Relaxed structures from a DFT study of interstitial H in amorphous In-Zn oxide (In:Zn = 5:1)

They can include metastable forms and reference structures, such as a clean host or a free molecule. Learned potentials proposed many of the starting structures, and made any amorphous part.

A periodic cell (HIn60O102Zn12, charge -1), relaxed in r2SCAN:
175
Lattice="13.2382 0 0 0 13.2382 0 0 0 13.2382" pbc="T T T"
In 9.233 4.875 0.021
In 10.014 10.192 0.056
O 3.639 11.732 0.101
O 7.431 2.042 0.196
In 13.059 12.193 0.22
In 11.132 1.649 0.31
Zn 7.27 8.224 0.4
Zn 7.941 0.052 0.565
O 5.995 6.748 0.561
O 2.03 8.385 0.561
O 12.346 8.501 0.55
In 5.402 1.923 0.689
In 5.535 11.08 0.812
In 3.987 7.548 0.927
In 2.33 10.337 0.901
O 10.501 6.19 0.969
O 5.992 13.116 1.05
O 10.286 3.375 1.107
O 11.26 11.414 1.109
O 1.359 3.353 1.266
In 3.337 4.198 1.381
O 2.589 6.047 1.4
In 0.681 7.136 1.483
O 9.475 0.713 1.587
O 12.443 0.684 1.644
O 4.325 9.61 1.605
In 1.398 1.361 1.705
O 0.67 11.117 1.848
O 3.675 2.138 1.925
O 7.906 4.723 1.862
In 8.411 2.654 2.247
O 10.029 9.283 2.167
Zn 9.699 7.329 2.302
O 7.772 7.842 2.323
In 12.155 9.73 2.277
O 7.152 11.228 2.311
O 13.136 5.472 2.368
In 11.262 4.583 2.534
In 6.451 6.058 2.608
In 10.92 12.794 2.723
O 6.481 1.943 2.855
O 4.749 7.387 3.004
O 4.615 4.646 3.095
In 6.166 13.013 3.246
In 8.227 9.754 3.305
O 1.57 0.338 3.437
O 13.116 8.18 3.431
O 2.381 9.957 3.602
O 12.556 3.203 3.653
O 10.516 6.171 3.703
In 4.503 9.385 3.721
In 4.522 2.689 3.833
O 9.782 3.412 3.783
O 12.082 11.329 3.776
In 1.004 11.565 3.934
In 0.827 4.588 4.027
O 4.918 11.375 4.234
O 10.177 0.503 4.387
O 4.587 0.723 4.5
O 1.965 6.339 4.634
O 9.48 10.839 4.616
O 2.329 3.185 4.739
In 4.056 6.229 4.653
H 8.348 6.642 4.673
Zn 11.917 7.074 4.697
O 6.642 9.286 4.696
In 11.228 2.219 4.871
O 6.123 5.96 4.944
In 1.492 8.526 4.859
In 9.124 5.029 4.983
O 7.138 13.007 5.133
In 1.448 1.253 5.336
Zn 3.674 12.407 5.348
Zn 7.105 7.558 5.504
O 3.687 8.349 5.453
In 11.355 10.294 5.52
O 12.904 5.597 5.644
O 0.284 10.124 5.64
In 9.116 12.563 5.709
O 12.707 1.017 5.776
O 10.979 8.318 5.844
O 1.842 12.347 5.755
O 5.067 3.059 5.929
O 7.986 3.453 5.901
In 6.238 11.026 5.911
Zn 6.397 4.489 6.248
In 5.777 1.072 6.268
O 10.015 5.387 6.815
O 3.634 5.548 6.765
In 1.51 6.035 6.836
O 10.981 2.772 6.945
In 3.189 3.461 6.894
O 4.932 12.458 6.941
O 2.82 1.44 6.988
O 7.942 7.858 7.149
O 1.466 8.068 7.149
O 7.988 11.292 7.121
O 11.432 11.643 7.193
In 11.938 4.66 7.299
In 0.724 11.277 7.329
O 9.512 0.584 7.391
O 1.103 4.047 7.383
In 9.977 7.387 7.482
In 3.535 8.829 7.478
O 5.468 9.817 7.549
In 11.742 0.66 7.629
In 8.851 2.659 7.568
O 6.909 1.356 7.969
O 6.512 5.064 8.057
O 11.938 6.732 8.238
O 2.607 10.65 8.25
In 7.567 9.524 8.272
O 0.39 13.12 8.263
In 8.006 12.853 8.64
O 9.8 9.176 8.743
In 2.298 0.604 8.796
In 4.685 5.677 8.779
In 4.645 11.433 8.857
O 4.12 7.64 9.023
In 0.181 7.952 8.986
O 13.132 10.101 8.981
O 3.508 3.93 9.113
In 11.139 10.713 9.165
O 12.287 4.217 9.382
O 1.424 6.202 9.386
O 8.942 3.407 9.526
In 1.252 4.102 9.518
O 6.65 11.469 9.53
Zn 5.788 1.257 9.648
O 9.368 6.537 9.567
O 4.201 0.142 9.677
O 11.455 1.153 9.704
In 7.734 5.287 9.725
O 9.476 11.8 9.751
Zn 11.274 5.911 10.028
O 1.525 2.083 10.084
O 7.309 8.887 10.255
O 5.907 2.991 10.444
In 1.91 10.444 10.435
O 7.727 0.611 10.545
O 5.926 6.204 10.534
O 4.057 10.22 10.538
O 1.691 12.586 10.498
In 10.921 3.115 10.553
In 9.65 8.312 10.695
In 5.171 8.353 10.748
O 1.119 8.532 10.789
In 0.036 0.874 10.944
O 11.663 7.59 10.988
In 3.95 3.299 11.177
In 9.862 13.215 11.157
In 7.456 10.761 11.277
In 7.742 2.549 11.394
O 11.009 10.128 11.372
O 2.151 4.463 11.545
In 1.997 6.734 11.457
O 10.757 4.909 11.713
O 9.769 1.932 11.918
O 7.75 4.674 11.861
O 3.889 7.301 12.034
Zn 12.777 9.216 11.96
In 3.081 13.113 11.962
O 12.531 2.618 12.111
O 11.755 13.167 12.125
O 4.189 1.522 12.23
Zn 5.93 5.449 12.356
O 0.869 10.712 12.354
O 8.896 8.585 12.628
O 8.682 11.857 12.598
O 0.312 6.153 12.72
O 6.28 9.725 12.67
In 0.482 4.12 12.842
Zn 11.635 6.751 12.757
O 1.299 0.485 13.019
O 4.787 4.011 13.081

A periodic cell (HIn60O102Zn12, charge -1), relaxed in HSE06:
175
Lattice="13.2382 0 0 0 13.2382 0 0 0 13.2382" pbc="T T T"
In 9.236 4.848 0.017
In 10.011 10.25 0.035
O 3.626 11.719 0.078
O 7.412 2.031 0.177
In 13.059 12.194 0.205
In 11.126 1.661 0.302
Zn 7.236 8.256 0.415
Zn 7.93 0.054 0.565
O 5.981 6.751 0.566
O 2.033 8.378 0.612
O 12.384 8.471 0.574
In 5.391 1.91 0.663
In 3.985 7.555 0.93
In 2.315 10.333 0.867
In 5.499 11.098 0.856
O 10.461 6.192 0.957
O 10.289 3.379 1.123
O 11.275 11.422 1.103
O 5.975 13.12 1.075
O 1.392 3.336 1.256
In 3.36 4.194 1.402
O 2.614 6.036 1.403
In 0.701 7.109 1.506
O 9.478 0.716 1.578
O 12.429 0.698 1.629
O 4.294 9.625 1.63
In 1.365 1.362 1.717
O 7.881 4.715 1.838
O 0.679 11.119 1.834
O 3.719 2.151 1.938
O 10.024 9.303 2.128
In 8.41 2.664 2.248
Zn 9.699 7.34 2.305
O 7.774 7.86 2.315
In 12.161 9.723 2.26
O 7.152 11.245 2.317
O 13.138 5.461 2.39
In 11.255 4.587 2.551
In 6.461 6.072 2.61
In 10.939 12.808 2.712
O 6.521 1.93 2.875
O 4.758 7.394 3.005
O 4.626 4.64 3.114
In 8.231 9.775 3.296
In 6.182 13.015 3.26
O 1.534 0.347 3.437
O 13.116 8.186 3.44
O 2.377 9.965 3.643
O 12.522 3.224 3.682
O 10.521 6.178 3.701
In 4.489 9.387 3.732
In 4.584 2.68 3.826
O 9.763 3.42 3.79
O 12.089 11.318 3.753
In 1.006 11.56 3.921
In 0.806 4.582 4.059
O 4.928 11.365 4.247
O 10.208 0.486 4.387
O 4.613 0.719 4.498
In 4.059 6.231 4.641
O 1.971 6.337 4.63
H 8.316 6.588 4.605
O 9.485 10.836 4.619
Zn 11.908 7.082 4.717
O 6.66 9.297 4.689
O 2.295 3.178 4.752
In 11.205 2.225 4.889
In 1.487 8.527 4.86
In 9.136 5.033 5.002
O 6.114 5.97 4.952
O 7.152 12.995 5.137
In 1.432 1.246 5.34
Zn 3.683 12.409 5.356
Zn 7.1 7.567 5.509
O 3.688 8.344 5.455
In 11.369 10.306 5.505
O 0.287 10.125 5.641
O 12.914 5.609 5.67
O 1.84 12.348 5.73
In 9.123 12.558 5.704
O 12.701 1.064 5.809
O 5.075 3.03 5.931
O 8.007 3.484 5.943
O 10.994 8.345 5.866
In 6.249 11.021 5.912
In 5.792 1.049 6.271
Zn 6.392 4.486 6.254
O 3.642 5.51 6.741
O 10.047 5.456 6.794
In 1.541 6.026 6.81
O 10.96 2.813 6.937
In 3.182 3.439 6.87
O 4.947 12.448 6.941
O 2.787 1.436 6.994
O 7.969 7.897 7.133
O 1.48 8.044 7.141
O 7.983 11.287 7.132
O 11.438 11.637 7.171
In 11.927 4.688 7.31
In 0.742 11.27 7.314
O 9.529 0.585 7.367
O 1.122 4.069 7.388
In 9.984 7.427 7.496
In 3.541 8.84 7.468
In 11.749 0.649 7.635
In 8.854 2.639 7.582
O 5.468 9.828 7.551
O 6.929 1.319 7.957
O 6.521 5.082 8.063
O 2.61 10.641 8.235
O 11.925 6.773 8.276
In 7.546 9.519 8.29
O 0.4 13.093 8.252
In 8.04 12.83 8.648
In 2.292 0.598 8.802
In 4.682 5.64 8.762
O 9.771 9.198 8.792
In 4.678 11.427 8.869
O 4.114 7.598 8.964
In 0.22 7.949 8.959
O 13.134 10.087 8.956
O 3.512 3.912 9.105
In 11.16 10.708 9.137
O 12.286 4.237 9.375
O 1.415 6.196 9.415
O 8.942 3.425 9.518
In 1.259 4.099 9.502
O 4.201 0.124 9.647
Zn 5.806 1.229 9.638
O 9.35 6.564 9.597
O 6.694 11.458 9.579
O 11.495 1.204 9.683
In 7.727 5.306 9.733
O 9.598 11.89 9.696
Zn 11.27 5.918 10.044
O 1.501 2.078 10.064
O 7.171 8.847 10.23
In 1.909 10.448 10.422
O 7.767 0.635 10.515
O 5.902 2.951 10.456
In 10.924 3.122 10.54
O 5.878 6.148 10.536
O 4.037 10.19 10.497
O 1.685 12.591 10.511
In 5.108 8.303 10.695
In 9.708 8.32 10.717
O 1.118 8.534 10.774
In 0.018 0.891 10.932
O 11.656 7.569 11.051
In 3.961 3.295 11.171
In 9.842 13.219 11.177
In 7.414 10.646 11.333
In 7.747 2.552 11.381
O 11.028 10.122 11.379
O 2.161 4.444 11.522
In 1.977 6.723 11.452
O 10.745 4.888 11.712
O 9.778 1.94 11.91
O 7.756 4.668 11.857
O 3.848 7.323 12.031
Zn 12.784 9.197 11.972
In 3.047 13.118 11.983
O 12.536 2.622 12.119
O 11.755 13.176 12.114
O 4.158 1.517 12.223
O 0.872 10.71 12.347
Zn 5.937 5.432 12.374
O 8.785 8.771 12.529
O 8.657 11.862 12.562
O 0.339 6.114 12.74
O 6.218 9.741 12.737
In 0.531 4.086 12.828
Zn 11.667 6.709 12.795
O 1.29 0.48 13.047
O 4.776 3.995 13.079

A periodic cell (HIn60O102Zn12, charge -1), relaxed in r2SCAN:
175
Lattice="13.2382 0 0 0 13.2382 0 0 0 13.2382" pbc="T T T"
O 1.105 0.632 0.065
O 7.389 2.028 0.096
In 11.066 1.591 0.229
O 3.439 11.713 0.239
Zn 7.937 0.081 0.317
In 12.994 12.226 0.271
Zn 7.256 8.187 0.358
O 1.958 8.238 0.475
In 5.331 10.975 0.548
O 6.006 6.691 0.575
O 12.271 8.475 0.557
In 5.428 1.801 0.692
In 3.984 7.438 0.936
O 10.314 3.343 1.042
O 10.512 6.134 0.957
In 2.192 10.209 1.039
O 6.096 12.952 0.969
O 11.191 11.376 1.075
O 1.401 3.433 1.301
In 3.417 4.193 1.431
O 9.376 0.729 1.475
In 0.641 7.082 1.535
O 4.176 9.447 1.467
O 12.166 0.605 1.696
O 7.954 4.6 1.786
O 2.653 6.038 1.782
O 0.543 11.101 1.903
In 0.788 1.59 2.003
O 3.874 2.244 1.98
In 8.454 2.572 2.21
Zn 9.717 7.324 2.235
O 10.007 9.272 2.229
O 6.51 10.621 2.212
O 7.81 7.775 2.271
In 12.111 9.727 2.3
In 11.193 4.572 2.494
O 12.978 5.582 2.578
In 6.577 5.986 2.58
In 10.564 12.644 2.701
O 6.584 1.719 2.877
O 4.967 7.401 3.122
In 8.143 9.763 3.115
In 6.57 12.696 3.127
O 4.815 4.691 3.248
O 12.73 3 3.364
O 13.156 8.213 3.406
O 8.629 11.826 3.413
O 1.443 0.375 3.469
O 2.415 10.089 3.499
In 4.656 9.475 3.553
O 10.321 6.158 3.732
In 4.77 2.627 3.835
O 9.916 3.339 3.751
O 11.925 11.274 3.811
In 0.856 4.544 3.976
In 0.889 11.642 3.964
O 4.979 11.425 4.221
O 10.349 0.474 4.466
In 3.976 6.269 4.543
O 1.902 6.43 4.605
Zn 11.933 6.998 4.566
O 7.142 5.847 4.747
O 6.788 9.342 4.716
O 4.13 0.873 4.755
In 11.444 2.156 4.793
O 2.365 3.315 4.771
In 1.56 8.639 4.785
In 9.118 4.899 4.973
O 6.961 13.075 5.213
Zn 3.642 12.266 5.277
In 1.774 1.268 5.353
Zn 7.215 7.629 5.422
O 3.709 8.465 5.366
O 12.857 5.463 5.536
H 9.743 10.8 5.459
In 8.997 12.579 5.53
O 0.371 10.182 5.654
In 11.475 10.309 5.661
O 11.111 8.291 5.76
O 1.844 12.363 5.813
O 12.97 1.19 5.867
O 5.144 3.135 5.924
O 8.04 3.337 5.886
In 6.181 11.027 5.958
Zn 6.523 4.452 6.26
In 5.52 1.032 6.374
O 3.713 5.677 6.636
O 10.045 5.396 6.748
In 1.446 6.092 6.71
O 10.999 2.729 6.867
In 3.252 3.59 6.863
O 8.096 7.85 7.035
O 4.818 12.345 6.964
O 2.952 1.575 7.15
O 7.977 11.259 7.053
O 1.503 8.076 7.167
O 9.538 0.475 7.322
In 11.946 4.607 7.259
O 11.752 11.681 7.324
O 1.167 4.166 7.391
In 10.127 7.386 7.415
In 3.554 8.827 7.446
In 0.785 11.351 7.427
In 8.886 2.514 7.53
In 11.812 0.672 7.564
O 5.514 9.738 7.56
O 6.888 1.298 7.924
O 6.54 5.202 7.991
O 12.075 6.705 8.168
In 7.656 9.48 8.195
O 2.633 10.631 8.325
O 0.452 13.227 8.475
In 8.006 12.798 8.565
O 9.947 9.16 8.659
In 4.719 5.753 8.779
In 2.403 0.682 8.919
In 4.646 11.391 8.91
In 0.26 7.965 9.04
O 3.538 4.035 9.093
O 4.107 7.684 9.051
O 13.226 10.112 9.067
In 11.222 10.713 9.21
O 12.304 4.18 9.337
O 8.93 3.398 9.452
In 1.301 4.155 9.514
O 9.463 6.519 9.487
O 6.668 11.428 9.496
O 4.278 0.125 9.617
Zn 5.821 1.227 9.625
O 11.361 1.156 9.625
O 1.401 6.233 9.56
In 7.795 5.325 9.657
O 9.474 11.734 9.705
Zn 11.362 5.897 9.967
O 1.546 2.152 10.172
O 7.492 8.853 10.173
O 5.879 2.981 10.395
O 7.756 0.601 10.481
In 10.902 3.125 10.507
O 5.998 6.269 10.502
In 1.942 10.497 10.547
In 9.698 8.285 10.633
O 4.079 10.22 10.633
O 1.741 12.656 10.67
In 13.209 0.821 10.753
In 5.17 8.353 10.796
O 1.155 8.572 10.872
O 11.725 7.547 10.965
In 9.858 13.221 11.042
In 3.96 3.295 11.187
In 7.53 10.701 11.198
In 7.726 2.565 11.308
O 11.027 10.066 11.334
O 2.202 4.462 11.581
In 1.963 6.762 11.574
O 10.757 4.915 11.664
O 7.76 4.682 11.788
O 9.737 1.93 11.851
O 12.492 2.559 12.04
Zn 12.801 9.199 11.998
O 11.745 13.124 12.035
O 3.925 7.177 12.059
O 4.189 1.489 12.238
In 2.826 0.025 12.337
Zn 5.925 5.453 12.302
O 0.829 10.728 12.442
O 6.237 9.598 12.494
O 8.699 11.798 12.536
O 8.913 8.527 12.608
Zn 11.661 6.677 12.724
In 0.541 3.97 12.76
O 0.316 6.026 12.838
O 4.787 4.043 13.063
In 9.241 4.826 13.203
In 10.046 10.121 13.235

A periodic cell (HIn60O102Zn12, charge -1), relaxed in HSE06:
175
Lattice="13.2382 0 0 0 13.2382 0 0 0 13.2382" pbc="T T T"
O 1.083 0.596 0.096
O 7.375 2.032 0.053
In 11.055 1.587 0.222
Zn 7.903 0.09 0.299
O 3.429 11.671 0.253
In 12.979 12.202 0.264
Zn 7.204 8.237 0.385
In 5.411 1.81 0.581
O 5.981 6.694 0.592
O 1.996 8.272 0.605
O 12.336 8.427 0.604
In 5.328 10.993 0.602
In 3.985 7.457 0.941
O 10.484 6.112 0.958
O 6.044 13.003 0.95
O 10.314 3.329 1.061
In 2.212 10.22 1.139
O 11.181 11.37 1.083
O 1.449 3.369 1.277
In 3.44 4.166 1.446
O 9.356 0.714 1.465
In 0.662 7.069 1.561
O 4.254 9.451 1.564
O 12.14 0.603 1.687
O 7.939 4.583 1.769
O 2.704 6.014 1.776
O 0.522 11.1 1.912
In 0.742 1.583 2.014
O 3.978 2.248 1.973
O 6.796 10.755 1.999
In 8.484 2.573 2.222
Zn 9.712 7.319 2.234
O 10.016 9.258 2.227
O 7.804 7.776 2.267
In 12.102 9.709 2.297
In 11.189 4.58 2.501
O 13.012 5.52 2.529
In 6.59 5.985 2.587
In 10.567 12.651 2.709
O 6.694 1.684 2.929
In 8.171 9.762 3.112
In 6.668 12.694 3.088
O 4.976 7.366 3.194
O 4.849 4.65 3.251
O 12.707 2.996 3.381
O 13.137 8.197 3.433
O 1.415 0.381 3.47
O 2.386 10.089 3.503
O 8.692 11.806 3.484
O 10.339 6.162 3.736
In 4.577 9.412 3.652
In 4.906 2.581 3.805
O 9.916 3.367 3.762
O 11.919 11.262 3.81
In 0.807 4.536 4.018
In 0.86 11.649 3.967
O 5.033 11.39 4.123
O 10.341 0.503 4.452
In 3.943 6.176 4.499
O 1.895 6.422 4.593
Zn 11.898 7.027 4.625
O 4.155 0.89 4.738
O 7.18 5.846 4.742
O 6.78 9.345 4.671
In 11.432 2.166 4.819
O 2.297 3.314 4.801
In 1.525 8.636 4.796
In 9.135 4.913 4.994
Zn 3.674 12.275 5.174
O 6.972 13.048 5.194
In 1.753 1.254 5.356
Zn 7.221 7.636 5.411
O 3.643 8.483 5.389
H 9.755 10.836 5.544
In 9.012 12.603 5.541
O 12.856 5.492 5.566
O 0.366 10.185 5.66
In 11.477 10.335 5.673
O 11.097 8.332 5.809
O 1.87 12.345 5.765
O 12.952 1.177 5.874
O 5.161 3.109 5.911
O 8.08 3.363 5.93
In 6.2 11.032 5.919
Zn 6.533 4.431 6.28
In 5.53 0.999 6.357
O 3.721 5.638 6.591
O 10.064 5.458 6.741
In 1.49 6.08 6.694
In 3.251 3.563 6.829
O 11.014 2.767 6.872
O 4.814 12.316 6.898
O 8.096 7.896 7.024
O 2.918 1.572 7.138
O 7.959 11.258 7.061
O 1.501 8.05 7.168
O 9.56 0.49 7.319
In 11.932 4.652 7.283
O 11.782 11.68 7.337
O 1.177 4.185 7.392
In 10.107 7.426 7.45
In 0.804 11.354 7.412
In 8.914 2.508 7.546
In 3.542 8.843 7.453
O 5.506 9.751 7.53
In 11.84 0.663 7.58
O 6.896 1.261 7.895
O 6.543 5.207 8.005
O 12.037 6.749 8.226
In 7.62 9.49 8.203
O 2.627 10.625 8.303
O 0.487 13.204 8.45
In 8.027 12.784 8.562
O 9.915 9.177 8.711
In 4.72 5.731 8.773
In 2.398 0.686 8.919
In 4.65 11.39 8.87
O 4.122 7.659 9.007
In 0.284 7.967 9.017
O 3.541 4.029 9.075
O 13.235 10.1 9.062
In 11.24 10.7 9.21
O 12.297 4.213 9.342
O 8.938 3.413 9.449
O 4.28 0.117 9.535
In 1.293 4.154 9.493
O 9.423 6.548 9.522
O 6.669 11.444 9.518
Zn 5.837 1.208 9.599
O 11.415 1.188 9.624
O 1.396 6.229 9.55
In 7.78 5.339 9.674
O 9.557 11.801 9.65
Zn 11.332 5.925 10.003
O 1.52 2.153 10.141
O 7.41 8.847 10.159
O 7.789 0.63 10.436
O 5.866 2.941 10.411
In 10.924 3.131 10.51
O 5.958 6.243 10.514
O 4.048 10.203 10.565
In 1.922 10.492 10.556
In 9.682 8.309 10.661
O 1.735 12.662 10.688
In 13.217 0.837 10.782
In 5.124 8.341 10.777
O 1.139 8.556 10.875
O 11.66 7.551 11.048
In 9.861 13.236 11.026
In 3.944 3.283 11.157
In 7.446 10.652 11.231
In 7.739 2.572 11.276
O 11.025 10.085 11.35
O 2.192 4.446 11.543
In 1.954 6.736 11.54
O 10.745 4.89 11.673
O 9.75 1.935 11.838
O 7.763 4.678 11.786
Zn 12.788 9.184 12.025
O 11.739 13.136 12.039
O 12.508 2.569 12.067
O 3.874 7.22 12.066
O 4.111 1.473 12.201
Zn 5.929 5.437 12.323
O 0.82 10.719 12.446
In 2.789 13.226 12.381
O 6.132 9.599 12.494
O 8.658 11.829 12.464
O 8.82 8.678 12.572
In 0.578 3.963 12.774
O 0.356 6.016 12.845
Zn 11.684 6.656 12.773
O 4.758 4.022 13.031
In 9.241 4.79 13.203
In 9.993 10.221 13.203

A periodic cell (HIn60O102Zn12, charge -1), relaxed in r2SCAN:
175
Lattice="13.2382 0 0 0 13.2382 0 0 0 13.2382" pbc="T T T"
In 9.255 4.884 0.01
In 9.985 10.286 0.045
O 7.393 2.021 0.144
In 11.168 1.673 0.225
O 3.587 11.703 0.202
In 13.096 12.223 0.173
Zn 7.179 8.188 0.27
Zn 7.9 0.051 0.508
O 5.921 6.68 0.536
O 12.39 8.469 0.612
In 5.377 1.922 0.684
O 2.041 8.361 0.652
In 5.492 11.063 0.814
O 10.457 6.245 1.005
In 3.991 7.536 0.967
O 10.348 3.388 1.068
In 2.3 10.313 1.06
O 11.297 11.474 1.057
O 5.962 13.102 1.051
O 1.347 3.398 1.232
In 3.322 4.231 1.406
O 9.474 0.725 1.475
O 12.454 0.758 1.599
In 0.689 7.118 1.572
In 1.386 1.407 1.734
O 2.647 6.087 1.736
O 4.346 9.559 1.671
O 7.914 4.649 1.75
O 0.613 11.17 1.884
O 3.667 2.194 1.953
O 7.734 7.798 2.095
O 9.964 9.391 2.057
In 8.421 2.602 2.172
In 12.11 9.762 2.276
O 7.146 11.236 2.287
Zn 9.681 7.382 2.406
O 13.068 5.505 2.469
In 11.222 4.566 2.563
In 6.529 6.012 2.554
In 10.952 12.875 2.63
O 6.476 1.936 2.819
O 4.904 7.373 3.138
O 4.702 4.684 3.201
In 8.052 9.629 3.154
In 6.149 13.008 3.242
O 1.529 0.38 3.47
O 13.026 8.203 3.481
O 2.31 9.972 3.568
O 12.519 3.192 3.716
O 9.731 3.355 3.734
In 4.555 2.7 3.839
O 10.405 6.088 3.788
In 4.448 9.412 3.781
O 11.967 11.341 3.77
In 0.944 11.613 3.974
In 0.771 4.586 4.091
O 4.835 11.437 4.231
O 10.095 0.493 4.279
O 8.97 8.247 4.412
O 4.641 0.759 4.53
In 3.933 6.239 4.557
O 2.329 3.207 4.72
O 7.056 5.829 4.739
O 1.866 6.371 4.661
Zn 11.851 7.059 4.721
O 6.49 9.334 4.674
In 11.153 2.17 4.867
In 1.397 8.577 4.889
In 9.021 4.921 4.964
H 9.753 8.405 5.013
O 7.203 12.933 5.093
In 1.395 1.301 5.364
Zn 7.311 7.69 5.399
O 3.58 8.359 5.446
Zn 3.659 12.509 5.415
In 11.341 10.458 5.647
In 9.203 12.368 5.615
O 12.852 5.619 5.694
O 0.255 10.222 5.67
O 12.65 0.954 5.761
O 1.816 12.398 5.792
O 5.118 3.09 5.919
O 7.983 3.288 5.929
O 11.021 8.41 5.915
In 6.182 11.054 5.906
In 5.915 1.1 6.224
Zn 6.475 4.473 6.226
O 3.701 5.579 6.634
O 9.935 5.458 6.747
In 3.23 3.475 6.848
O 10.946 2.775 6.93
In 1.504 6.051 6.851
O 2.814 1.463 6.97
O 4.969 12.517 6.957
O 7.958 11.187 7.094
O 7.92 7.81 7.18
O 1.41 8.087 7.154
O 9.529 0.474 7.31
O 1.162 4.045 7.322
In 11.834 4.69 7.282
In 0.715 11.367 7.41
O 11.677 11.664 7.421
In 9.959 7.413 7.542
In 3.48 8.861 7.476
O 5.403 9.828 7.539
In 11.724 0.654 7.633
In 8.85 2.535 7.604
O 6.966 1.302 7.971
O 6.519 5.118 7.999
O 2.607 10.699 8.244
O 11.901 6.748 8.273
In 7.479 9.472 8.281
O 0.421 0.031 8.392
In 8.044 12.756 8.607
In 4.686 5.688 8.732
In 2.402 0.635 8.812
O 9.81 9.189 8.805
In 4.662 11.432 8.876
O 3.516 3.947 9.049
O 4.033 7.619 9.003
In 0.178 7.957 9.005
O 13.217 10.106 9.085
O 12.287 4.205 9.328
O 1.395 6.182 9.331
In 11.201 10.697 9.295
O 8.932 3.433 9.505
In 1.256 4.075 9.45
O 9.384 6.527 9.607
O 6.684 11.416 9.555
O 4.258 0.135 9.681
Zn 5.856 1.216 9.65
O 11.374 1.183 9.659
In 7.715 5.314 9.698
O 9.511 11.78 9.771
O 1.608 2.101 10.113
Zn 11.307 5.896 10.058
O 7.145 8.78 10.209
O 5.884 2.977 10.427
O 7.761 0.643 10.479
In 10.906 3.126 10.517
O 5.864 6.145 10.507
O 4.022 10.21 10.533
In 1.895 10.433 10.461
O 1.735 12.585 10.525
In 0.02 0.823 10.745
In 5.08 8.325 10.741
In 9.739 8.29 10.721
O 1.128 8.489 10.826
In 9.822 -0.001 11.145
In 3.917 3.249 11.137
O 11.706 7.547 11.055
In 7.463 10.595 11.299
In 7.736 2.575 11.365
In 1.985 6.686 11.423
O 11.08 10.095 11.428
O 2.151 4.465 11.492
O 10.818 4.895 11.737
O 7.759 4.698 11.835
O 9.76 1.961 11.896
O 12.553 2.574 11.991
Zn 12.836 9.188 12.041
In 3.057 13.083 12.046
O 11.786 13.156 12.031
O 3.845 7.264 12.065
O 4.186 1.493 12.229
Zn 5.895 5.394 12.321
O 0.905 10.69 12.399
O 8.731 8.836 12.452
O 8.633 11.868 12.56
O 6.144 9.687 12.653
In 0.472 4.064 12.755
O 0.37 6.111 12.799
Zn 11.69 6.73 12.843
O 1.33 0.5 13.084
O 4.725 3.995 13.08
